Relaxed point defects in Bi3NbO7 (C2221)

Each is one defect in a periodic cell, named by the atoms that it adds and removes. Nearby atoms may have rearranged, and its site needn't be the most stable one. Unless it was free, the lattice is the bulk crystal's, which may come from another functional.

One interstitial Co atom (Bi18CoNb6O42, charge +3), loosely relaxed in r2SCAN:
67
Lattice="3.9405 -5.4571 -7.6116 3.9405 5.4571 -7.6116 7.8811 0 7.6116" pbc="T T T"
Bi 7.537 0.067 -11.282
O 7.887 1.609 -9.751
Bi 5.778 -2.572 -9.613
O 11.772 -0.685 -9.579
Bi 6.037 2.835 -9.617
O 7.879 -1.354 -9.46
O 5.328 1.338 -7.908
O 10.191 1.27 -7.903
Nb 11.84 0.055 -7.682
Bi 8.278 -0.004 -7.555
O 10.222 -1.292 -7.418
O 5.041 -1.545 -7.236
O 6.953 3.848 -6.911
O 4.385 4.136 -6.346
Co 5.905 5.205 -6.021
Bi 9.785 -2.759 -5.812
O 11.893 0.599 -5.758
Bi 5.794 2.352 -5.834
Bi 6.118 -2.709 -5.657
O 8.033 -1.371 -5.736
O 3.886 0.491 -5.702
Bi 9.911 2.739 -5.691
O 7.845 1.451 -5.619
O 4.644 -4.361 -5.38
O 6.266 4.349 -4.301
O 10.452 -1.364 -4.237
O 9.404 4.223 -4.16
O 2.634 -1.511 -4.11
O 13.324 -1.431 -3.971
O 5.599 -1.289 -4.043
Nb 11.744 0.045 -3.872
Nb 7.83 -5.396 -3.786
Nb 3.904 -0.008 -3.827
Bi 7.559 0.065 -3.764
O 9.512 -4.173 -3.609
O 5.543 1.196 -3.474
O 13.394 1.298 -3.538
O 10.469 1.433 -3.487
O 6.827 -3.824 -3.371
O 2.712 1.423 -3.408
O 11.84 -3.847 -2.169
Bi 9.906 -2.531 -2.079
Bi 5.916 2.883 -1.991
Bi 5.872 -2.563 -1.881
O 3.915 -0.757 -1.885
O 11.81 -0.618 -1.944
Bi 9.666 2.798 -1.852
O 11.712 4.22 -1.926
O 7.903 -1.386 -1.849
O 7.816 1.519 -1.803
O 9.101 -4.011 -0.552
O 4.926 1.63 -0.465
Bi 11.624 -5.29 -0.252
O 10.211 1.297 -0.288
Nb 4.09 -0.049 -0.087
Nb 11.828 -0.04 -0.063
O 1.988 0.607 -0.134
Bi 8.198 -0.004 -0.029
O 10.128 -1.263 0.226
O 5.675 -1.059 0.334
O 9.254 4.111 0.315
Bi 9.774 -2.764 1.84
O 3.726 0.644 1.858
O 8.058 1.685 1.905
Bi 9.94 2.673 1.879
O 7.984 -1.7 1.98
Bi 7.507 0.077 3.791

One interstitial Co atom (Bi18CoNb6O42, charge +1), loosely relaxed in r2SCAN:
67
Lattice="3.9405 -5.4571 -7.6116 3.9405 5.4571 -7.6116 7.8811 0 7.6116" pbc="T T T"
Bi 7.518 -0.02 -11.412
Nb 11.712 -0.015 -11.394
O 7.882 -1.452 -9.571
O 7.918 1.516 -9.597
Bi 6.052 2.785 -9.571
Bi 5.801 -2.573 -9.465
O 11.737 -0.672 -9.455
O 6.231 -4.172 -7.897
O 5.476 1.369 -7.928
O 10.163 1.308 -7.816
Nb 4.072 0.012 -7.586
Bi 8.141 0.022 -7.632
Nb 11.809 0.008 -7.597
O 10.121 -1.234 -7.287
O 6.17 4.191 -7.322
O 5.436 -1.362 -7.232
O 13.051 -1.42 -7.177
O 7.848 1.498 -5.775
Bi 5.755 2.626 -5.775
O 3.813 3.839 -5.786
O 3.769 -3.857 -5.744
Bi 9.66 -2.723 -5.733
O 7.76 -1.452 -5.712
O 3.988 0.648 -5.669
O 11.76 0.6 -5.667
Bi 5.937 -2.798 -5.645
Bi 9.908 2.494 -5.592
O 2.589 -1.384 -4.18
O 10.598 -1.466 -4.115
O 5.5 -1.291 -4.054
O 13.47 -1.27 -4.058
O 6.49 3.996 -4.075
O 9.446 4.139 -4.016
Bi 7.42 -0.02 -3.874
Nb 3.851 0.031 -3.784
Nb 11.816 0.007 -3.778
O 9.481 -4.245 -3.48
O 13.496 1.243 -3.511
O 5.526 1.257 -3.458
O 2.653 1.451 -3.377
O 6.598 -4.028 -3.324
O 10.638 1.472 -3.335
O 7.876 -1.499 -2.092
Bi 10.001 -2.694 -1.973
O 7.936 1.553 -1.964
O 11.833 -3.96 -1.919
O 3.926 -0.631 -1.858
O 11.879 -0.608 -1.86
Bi 6.037 2.842 -1.946
O 11.841 4.067 -1.914
Bi 5.809 -2.628 -1.811
Bi 9.809 2.915 -1.835
O 9.14 -4.035 -0.356
Bi 8.445 -0.02 -0.43
O 10.479 1.44 -0.253
O 5.302 1.335 -0.177
Bi 0.315 0.017 -0.131
Nb 3.847 -0.012 0.009
O 10.484 -1.361 0.352
O 5.121 -1.461 0.516
Co 6.328 -0.02 0.843
O 7.536 1.304 1.585
O 7.499 -1.293 1.656
Bi 9.781 -2.793 1.836
Bi 9.926 2.64 1.924
O 3.774 0.576 1.966
Bi 7.435 -0.029 3.676

One interstitial Co atom (Bi18CoNb6O42, charge -1), loosely relaxed in r2SCAN:
67
Lattice="3.9405 -5.4571 -7.6116 3.9405 5.4571 -7.6116 7.8811 0 7.6116" pbc="T T T"
Bi 7.547 -0.109 -11.454
O 7.82 -1.617 -9.813
Bi 5.79 -2.684 -9.458
O 11.813 -0.461 -9.533
Bi 6.058 2.782 -9.547
O 7.807 1.353 -9.313
O 5.173 1.602 -7.945
O 6.13 -4.167 -7.82
O 10.265 1.383 -7.781
Nb 11.901 -0.038 -7.679
Bi 7.986 -0.177 -7.636
Nb 4.064 -0.008 -7.551
O 10.278 -1.212 -7.277
O 5.696 -1.102 -7.332
O 6.454 4.18 -7.25
O 3.758 -4.115 -5.954
O 7.796 1.312 -6.047
Bi 9.769 -2.817 -5.774
Bi 5.815 2.611 -5.77
O 7.595 -4.409 -5.691
O 3.994 0.638 -5.67
O 11.876 0.592 -5.672
Bi 9.894 2.093 -5.676
Bi 6.007 -2.793 -5.569
O 3.971 3.877 -5.628
O 7.865 -1.576 -5.475
O 2.811 -1.5 -4.193
O 10.692 -1.518 -4.175
O 6.612 4.044 -4.195
O 13.507 -1.284 -4.1
O 5.599 -1.185 -3.934
O 9.526 4.214 -3.928
Nb 11.856 -0.041 -3.769
Bi 7.482 -0.101 -3.704
Nb 3.875 0.018 -3.694
O 9.498 -4.133 -3.559
O 6.442 -4.021 -3.484
O 5.495 1.345 -3.467
O 13.47 1.262 -3.49
O 2.485 1.374 -3.47
O 10.474 1.288 -3.361
O 7.838 -1.631 -2.163
O 11.764 3.822 -2.135
Bi 9.962 -2.671 -1.971
Bi 5.819 -2.715 -1.859
O 11.911 -0.624 -1.867
Bi 5.966 2.836 -1.926
O 11.739 -4.065 -1.806
O 3.87 -0.499 -1.835
Bi 9.764 2.74 -1.822
O 7.733 1.38 -1.637
O 9.143 -3.935 -0.328
O 10.306 1.272 -0.266
O 4.871 1.823 -0.329
O 5.87 -0.705 0.009
Bi 0.366 0.022 0.005
Bi 8.17 -0.03 0.019
Nb 4.021 0.078 0.142
O 9.299 4.076 0.335
O 10.574 -1.414 0.373
O 7.885 1.46 1.583
Bi 9.74 -2.875 1.829
Co 5.711 -0.897 1.821
Bi 9.985 2.574 1.906
O 7.699 -1.558 1.985
Nb 3.937 -0.005 3.629
Bi 7.55 -0.095 3.876

One interstitial Co atom (Bi18CoNb6O42, atomic moments summing to 1.1 μB), loosely relaxed in r2SCAN:
67
Lattice="3.9405 -5.4571 -7.6116 3.9405 5.4571 -7.6116 7.8811 0 7.6116" pbc="T T T"
Bi 7.515 -0.018 -11.43
Nb 11.723 0.004 -11.412
O 7.881 -1.495 -9.57
O 7.923 1.477 -9.586
Bi 6.045 2.784 -9.551
Bi 5.802 -2.586 -9.456
O 11.769 -0.612 -9.472
O 6.213 -4.157 -7.884
O 5.466 1.386 -7.927
O 10.173 1.31 -7.818
Nb 4.058 0.009 -7.585
Bi 8.138 0.006 -7.618
Nb 11.822 0.014 -7.602
O 10.143 -1.227 -7.294
O 6.156 4.223 -7.33
O 13.041 -1.431 -7.181
O 5.471 -1.332 -7.241
O 7.824 1.422 -5.761
Bi 5.747 2.642 -5.785
O 3.828 3.861 -5.78
O 3.798 -3.882 -5.682
Bi 5.95 -2.811 -5.668
Bi 9.682 -2.744 -5.721
O 7.782 -1.47 -5.7
O 11.772 0.614 -5.671
O 3.99 0.664 -5.675
Bi 9.906 2.513 -5.585
O 2.573 -1.361 -4.183
O 10.538 -1.413 -4.11
O 5.491 -1.28 -4.08
O 13.441 -1.271 -4.078
O 6.51 4.045 -4.137
O 9.437 4.155 -4.041
Bi 7.414 -0.018 -3.917
Nb 3.853 0.031 -3.797
Nb 11.804 0.014 -3.782
O 9.493 -4.215 -3.513
O 13.488 1.244 -3.496
O 5.523 1.276 -3.477
O 2.648 1.457 -3.388
O 6.578 -4.018 -3.349
O 10.637 1.494 -3.341
O 7.873 -1.571 -2.115
Bi 10.018 -2.707 -1.983
O 7.931 1.528 -1.965
O 11.843 -3.98 -1.935
O 3.942 -0.612 -1.873
O 11.876 -0.598 -1.866
Bi 6.013 2.825 -1.941
Bi 5.792 -2.649 -1.812
Bi 9.817 2.901 -1.816
O 11.862 3.975 -1.81
Bi 8.363 -0.079 -0.48
O 9.158 -4.024 -0.348
O 10.471 1.433 -0.253
O 5.228 1.473 -0.258
Bi 0.298 0.001 -0.105
Nb 3.866 0.002 -0.011
O 10.54 -1.39 0.376
O 5.016 -1.528 0.551
Co 6.248 -0.008 0.801
O 7.6 -1.392 1.737
Bi 9.766 -2.802 1.844
O 7.64 1.38 1.835
O 3.831 0.637 1.944
Bi 9.913 2.607 1.916
Bi 7.469 -0.018 3.627

One interstitial Co atom (Bi18CoNb6O42, charge +2, atomic moments summing to 1 μB), loosely relaxed in r2SCAN:
67
Lattice="3.9405 -5.4571 -7.6116 3.9405 5.4571 -7.6116 7.8811 0 7.6116" pbc="T T T"
Bi 7.486 0.027 -11.336
O 7.858 -1.451 -9.688
O 11.834 -0.631 -9.499
O 7.836 1.559 -9.496
Bi 6.019 2.901 -9.537
Bi 5.832 -2.726 -9.385
Bi 15.101 0.079 -8.002
O 5.177 1.491 -7.974
O 10.142 1.258 -7.874
Nb 4.027 -0.01 -7.633
Bi 8.197 0.04 -7.574
Nb 11.754 0.007 -7.617
O 10.179 -1.266 -7.335
O 5.365 -1.353 -7.232
O 13.105 -1.369 -7.191
O 6.543 4.097 -7.213
O 4.115 -4.059 -6.036
O 7.907 1.539 -5.905
Bi 9.765 -2.808 -5.773
Bi 5.874 2.562 -5.763
O 4.249 4.242 -5.832
O 7.969 -1.501 -5.669
O 3.932 0.538 -5.695
O 11.813 0.638 -5.697
Bi 9.988 2.633 -5.66
Bi 6.073 -2.749 -5.632
O 10.578 -1.463 -4.176
O 6.729 3.953 -4.208
O 2.73 -1.512 -4.143
O 13.475 -1.282 -4.078
O 9.556 4.19 -4.093
O 5.607 -1.256 -4.038
Nb 7.869 -5.449 -3.812
Nb 3.902 0.013 -3.799
Nb 11.819 0.01 -3.813
Bi 7.512 0.012 -3.739
O 9.504 -4.175 -3.507
O 5.532 1.273 -3.48
O 13.405 1.293 -3.463
O 6.555 -4.081 -3.43
O 2.599 1.376 -3.416
O 10.487 1.359 -3.405
Bi 9.931 -2.513 -2.069
O 11.769 4.095 -2.053
O 7.887 -1.403 -2.038
Bi 6.005 2.889 -2.01
O 11.785 -3.911 -1.903
Bi 5.795 -2.647 -1.874
O 3.998 -0.663 -1.879
O 11.856 -0.677 -1.897
O 7.854 1.49 -1.874
Bi 9.685 2.733 -1.892
O 9.099 -4.005 -0.428
O 5.24 1.522 -0.405
O 10.2 1.253 -0.288
O 2.394 1.156 -0.172
Nb 4.172 -0.011 -0.012
Bi 8.293 0.03 0.021
O 10.231 -1.272 0.279
O 5.513 -1.342 0.359
Co 1.421 0.017 0.99
O 8.099 1.579 1.796
Bi 9.79 -2.787 1.851
O 4.048 0.623 1.913
Bi 9.977 2.649 1.94
O 7.983 -1.551 1.974
Bi 7.522 -0.023 3.742

One interstitial Co atom (Bi18CoNb6O42, charge +4, atomic moments summing to 0.9 μB), loosely relaxed in r2SCAN:
67
Lattice="3.9405 -5.4571 -7.6116 3.9405 5.4571 -7.6116 7.8811 0 7.6116" pbc="T T T"
Bi 7.48 0.07 -11.262
O 7.871 1.577 -9.719
Bi 5.766 -2.59 -9.614
O 7.835 -1.317 -9.592
O 11.766 -0.693 -9.576
Bi 6.024 2.836 -9.599
O 10.173 1.275 -7.894
O 5.308 1.355 -7.921
Nb 11.834 0.049 -7.663
Bi 8.276 0.02 -7.568
O 10.207 -1.275 -7.404
O 5.108 -1.515 -7.244
O 6.944 3.864 -6.918
O 4.396 4.142 -6.315
Co 5.906 5.207 -5.998
Bi 9.813 -2.783 -5.827
Bi 5.808 2.335 -5.844
Bi 6.151 -2.653 -5.652
O 7.986 -1.45 -5.735
O 3.897 0.493 -5.712
O 11.899 0.604 -5.749
O 7.859 1.402 -5.688
Bi 9.913 2.748 -5.696
O 4.814 -4.409 -5.288
O 10.443 -1.37 -4.255
O 6.299 4.338 -4.305
O 9.419 4.23 -4.158
O 2.659 -1.526 -4.122
O 13.338 -1.432 -3.961
O 5.624 -1.277 -4.039
Nb 11.719 0.04 -3.864
Nb 7.845 -5.391 -3.765
Nb 3.893 -0.011 -3.839
Bi 7.561 0.073 -3.73
O 9.536 -4.178 -3.643
O 5.548 1.206 -3.487
O 13.363 1.295 -3.5
O 10.441 1.419 -3.491
O 2.688 1.407 -3.431
O 6.89 -3.799 -3.333
O 11.821 -3.864 -2.15
Bi 9.887 -2.546 -2.087
Bi 5.912 2.883 -2.013
Bi 5.877 -2.564 -1.874
O 3.913 -0.731 -1.885
O 11.809 -0.651 -1.944
Bi 9.662 2.803 -1.85
O 11.713 4.207 -1.915
O 7.886 -1.361 -1.849
O 7.792 1.531 -1.804
O 9.084 -4.014 -0.558
O 4.859 1.681 -0.48
Bi 11.612 -5.306 -0.274
O 10.212 1.284 -0.302
Nb 4.09 -0.03 -0.098
Nb 11.831 -0.043 -0.071
O 1.96 0.614 -0.1
Bi 8.222 -0.005 -0.02
O 10.148 -1.28 0.226
O 5.673 -1.016 0.348
O 9.245 4.105 0.315
Bi 9.773 -2.774 1.833
O 3.66 0.676 1.856
O 8.069 1.684 1.916
Bi 9.951 2.677 1.887
O 7.993 -1.708 1.966
Bi 7.522 0.072 3.778
